Relaxed point defects in Ru7B3 (P63mc)

Each is one defect in a periodic cell, named by the atoms that it adds and removes. Nearby atoms may have rearranged, and its site needn't be the most stable one. Unless it was free, the lattice is the bulk crystal's, which may come from another functional.

As in place of one Ru atom (AsB18Ru41), relaxed in r2SCAN:
60
Lattice="7.4603 0 -4.7026 -3.7302 6.4608 -4.7026 3.7302 6.4608 4.7026" pbc="T T T"
Ru 3.728 4.809 -6.249
Ru 2.392 7.208 -6.203
Ru 5.115 7.177 -6.203
B 5.818 5.23 -5.861
B 1.619 5.197 -5.822
B 3.67 8.912 -5.687
Ru 5.83 9.552 -5.054
Ru 5.127 2.942 -4.69
Ru 0.015 6.996 -4.692
Ru 7.423 7.058 -4.692
Ru 1.386 9.392 -4.669
Ru 7.477 1.537 -3.861
Ru 2.366 5.65 -3.869
Ru -2.359 5.626 -3.816
Ru 5.128 5.655 -3.841
Ru 3.723 7.992 -3.845
Ru 6.119 12.15 -3.845
B 3.738 4.007 -3.463
B -1.58 7.602 -3.465
B 5.848 7.8 -3.522
B 7.345 10.399 -3.537
B 5.359 1.25 -3.421
B 1.588 7.668 -3.405
As 8.634 3.634 -2.603
Ru -0.017 8.623 -2.357
Ru 5.173 9.922 -2.414
Ru 3.756 2.15 -2.318
Ru -1.381 3.474 -2.347
Ru 1.41 3.495 -2.333
Ru 6.113 3.482 -2.313
Ru 0.029 5.922 -2.335
Ru 7.502 5.893 -2.329
Ru 7.512 8.584 -2.313
Ru 2.353 9.957 -2.332
Ru 3.737 12.37 -2.332
Ru 1.4 0.795 -1.5
Ru 3.75 4.872 -1.519
Ru 2.405 7.235 -1.518
Ru 9.864 7.236 -1.493
Ru 5.126 7.253 -1.545
Ru 0.081 11.379 -1.496
B 0.029 2.452 -1.083
B 1.631 5.233 -1.113
B 5.838 5.259 -1.125
B 3.759 8.908 -1.135
B 2.145 11.691 -1.073
B 9.04 5.273 -0.994
Ru -0.036 4.367 -0.048
Ru 7.477 7.027 0.037
Ru 1.357 9.431 0.009
Ru 6.089 9.41 -0.006
Ru 3.744 10.738 0.02
Ru 2.323 2.97 0.114
Ru 7.339 4.374 0.107
Ru 2.396 5.693 0.821
Ru 3.73 8.048 0.818
Ru 5.083 5.721 0.853
B 3.802 4.031 1.263
B 1.618 7.677 1.257
B 5.854 7.724 1.274

As in place of one B atom (AsB17Ru42), relaxed in r2SCAN:
60
Lattice="7.4603 0 -4.7026 -3.7302 6.4608 -4.7026 3.7302 6.4608 4.7026" pbc="T T T"
Ru 3.742 4.893 -6.221
Ru 2.377 7.233 -6.208
Ru 5.125 7.248 -6.229
B 1.614 5.216 -5.815
B 5.868 5.234 -5.821
B 3.756 8.888 -5.844
Ru 5.106 2.933 -4.737
Ru -0.001 4.324 -4.669
Ru 7.454 4.307 -4.68
Ru 0 7.011 -4.697
Ru 1.393 9.409 -4.665
Ru 6.13 9.379 -4.699
Ru 3.907 10.666 -4.599
Ru 7.47 1.576 -3.878
Ru -2.355 5.68 -3.856
Ru 2.361 5.676 -3.895
Ru 5.111 5.657 -3.9
Ru 3.73 8.032 -3.882
Ru 6.111 12.13 -3.861
B 3.732 3.997 -3.505
B -1.607 7.699 -3.475
B 1.614 7.68 -3.49
B 5.88 7.659 -3.481
B 7.483 10.483 -3.465
B 5.338 1.222 -3.435
Ru 6.068 3.348 -2.426
Ru -0.001 5.911 -2.362
Ru 7.595 6.007 -2.423
Ru 5.125 9.978 -2.36
Ru 3.696 2.135 -2.32
Ru -1.387 3.507 -2.347
Ru 1.36 3.508 -2.343
Ru 8.891 3.495 -2.333
Ru 0.013 8.607 -2.34
Ru 7.469 8.663 -2.325
Ru 2.35 9.973 -2.33
Ru 3.743 12.364 -2.322
Ru 3.591 4.854 -1.602
Ru 2.361 7.259 -1.568
Ru 5.041 7.381 -1.584
Ru 1.37 0.801 -1.47
Ru 9.842 7.252 -1.497
Ru 0.017 11.329 -1.465
B 0.001 2.467 -1.094
As 5.864 5.228 -1.07
B 9.096 5.241 -1.12
B 1.569 5.27 -1.085
B 3.686 8.936 -1.069
B 2.133 11.709 -1.107
Ru 2.348 2.976 -0.001
Ru 0.032 7.035 -0.042
Ru 7.471 7.021 0.047
Ru 1.399 9.409 0.01
Ru 6.055 9.418 0.004
Ru 2.347 5.688 0.838
Ru 3.71 8.063 0.86
Ru 4.989 5.748 1.019
B 3.703 4.012 1.272
B 1.606 7.701 1.273
B 5.837 7.724 1.26
